Relaxed point defects in Al6Co2BeO12 (P-3m1)

Each is one defect in a periodic cell, named by the atoms that it adds and removes. Nearby atoms may have rearranged, and its site needn't be the most stable one. Unless it was free, the lattice is the bulk crystal's, which may come from another functional.

One O vacancy (Al48Be8Co16O95), relaxed in r2SCAN+U:
167
Lattice="5.6863 -9.849 0 5.6863 9.849 0 0 -19.6981 13.6705" pbc="T T T"
Co 5.686 -3.282 0.616
Co 2.834 1.65 0.616
Co 8.539 1.65 0.615
Co 5.686 6.569 0.611
O 4.437 -9.146 1.247
O 6.936 -9.146 1.247
O 2.826 -6.355 1.249
O 8.546 -6.356 1.249
O 4.079 -4.193 1.247
O 7.294 -4.193 1.247
O 4.439 0.722 1.249
O 6.934 0.723 1.25
O 5.687 -11.289 1.252
O 1.595 -4.201 1.252
O 9.777 -4.202 1.252
O 2.843 -1.64 1.328
O 8.53 -1.641 1.328
O 5.687 -1.435 1.251
O 5.686 3.287 1.328
Al 4.253 -10.683 2.329
Al 7.12 -10.683 2.329
Al 5.686 -8.21 2.296
Al 1.403 -5.746 2.329
Al 4.262 -5.742 2.298
Al 7.11 -5.743 2.298
Al 9.969 -5.746 2.329
Al 2.837 -3.264 2.328
Al 8.535 -3.265 2.328
Al 4.253 -0.824 2.326
Al 7.12 -0.825 2.326
Al 5.687 1.657 2.325
O 4.447 -7.281 3.343
O 6.925 -7.281 3.344
O 5.686 -5.134 3.344
O 5.687 -9.845 3.396
O 2.845 -4.923 3.396
O 8.527 -4.924 3.396
O 1.595 -2.361 3.412
O 4.092 -2.361 3.407
O 7.281 -2.361 3.407
O 9.778 -2.362 3.411
O 2.843 -0.198 3.408
O 8.531 -0.199 3.408
O 5.687 0.002 3.398
O 4.437 2.564 3.408
O 6.935 2.565 3.408
O 5.686 4.726 3.412
Co 2.844 -8.207 4.236
Co 8.529 -8.206 4.236
Be 5.686 -6.566 4.188
Co 5.687 -3.283 4.236
Be 2.846 -1.639 4.23
Be 8.528 -1.64 4.23
Be 5.686 3.281 4.23
Co 5.687 -13.131 4.251
Al 5.686 -9.85 5.187
Al 2.842 -4.923 5.188
Al 8.531 -4.923 5.187
Al 5.686 0.001 5.189
O 5.686 -16.415 5.846
O 4.312 -13.925 5.788
O 7.061 -13.925 5.788
O 2.843 -11.49 5.846
O 5.686 -11.545 5.788
O 8.53 -11.49 5.846
O 1.469 -9 5.786
O 4.216 -8.997 5.776
O 7.157 -8.997 5.776
O 9.903 -9 5.786
O 2.846 -6.624 5.776
O 5.686 -6.566 5.814
O 8.527 -6.624 5.776
O 4.316 -4.076 5.776
O 7.056 -4.076 5.776
O 5.686 -1.696 5.786
Al 5.686 -14.775 6.835
Al 4.264 -12.311 6.835
Al 7.109 -12.311 6.835
Al 2.843 -9.848 6.832
Al 8.53 -9.848 6.832
Al 1.422 -7.388 6.832
Al 4.266 -7.386 6.824
Al 7.106 -7.386 6.824
Al 9.95 -7.388 6.832
Al 5.686 -4.926 6.824
Al 4.266 -2.462 6.832
Al 7.107 -2.462 6.832
O 5.686 -13.132 7.819
O 2.846 -8.206 7.817
O 8.527 -8.206 7.817
O 5.686 -3.286 7.817
O 5.686 -18.002 7.876
O 4.308 -15.622 7.875
O 7.064 -15.622 7.876
O 2.841 -13.081 7.875
O 8.532 -13.081 7.875
O 1.469 -10.697 7.876
O 4.219 -10.694 7.875
O 7.154 -10.694 7.875
O 9.904 -10.697 7.876
O 5.686 -8.151 7.865
O 4.314 -5.774 7.865
O 7.058 -5.774 7.865
Al 5.686 -19.698 8.475
Al 2.838 -14.777 8.479
Al 8.535 -14.777 8.479
Al 5.686 -9.844 8.479
Be 5.686 -22.984 9.44
Be 2.84 -18.056 9.44
Be 8.532 -18.055 9.44
Co 5.686 -16.42 9.426
Be 5.686 -13.133 9.437
Co 2.839 -11.489 9.426
Co 8.533 -11.489 9.426
Co 5.686 -6.567 9.43
O 5.686 -24.426 10.255
O 4.437 -22.267 10.261
O 6.935 -22.268 10.261
O 5.686 -19.699 10.264
O 2.838 -19.497 10.26
O 8.535 -19.497 10.26
O 1.593 -17.336 10.255
O 4.087 -17.334 10.26
O 7.286 -17.334 10.26
O 9.78 -17.336 10.256
O 2.831 -14.782 10.272
O 8.541 -14.782 10.273
O 5.686 -14.576 10.254
O 4.437 -12.413 10.254
O 6.935 -12.413 10.254
O 5.686 -9.838 10.272
Al 5.686 -21.357 11.335
Al 4.251 -18.871 11.334
Al 7.122 -18.871 11.334
Al 4.273 -13.95 11.332
Al 7.099 -13.95 11.332
Al 5.686 -11.503 11.332
Al 4.261 -9.005 11.35
Al 7.111 -9.005 11.35
Al 2.822 -16.432 11.351
Al 8.55 -16.432 11.351
Al 1.397 -13.965 11.35
Al 9.975 -13.965 11.35
O 5.686 -22.98 12.339
O 2.846 -18.06 12.339
O 8.527 -18.06 12.339
O 5.686 -13.134 12.331
O 4.441 -20.418 12.413
O 6.932 -20.418 12.413
O 5.687 -18.262 12.411
O 4.084 -15.494 12.412
O 7.289 -15.494 12.413
O 2.84 -13.341 12.411
O 8.532 -13.341 12.411
O 4.443 -10.566 12.412
O 6.93 -10.566 12.412
O 5.686 -8.381 12.448
O 1.568 -15.511 12.45
O 9.804 -15.511 12.451
Co 2.843 -21.343 13.043
Co 8.53 -21.343 13.043
Co 5.686 -16.417 13.043
Co 5.686 -26.27 13.394
Al 5.687 -19.696 13.665
Al 2.842 -14.774 13.659
Al 8.53 -14.774 13.66
Al 5.687 -9.85 13.659
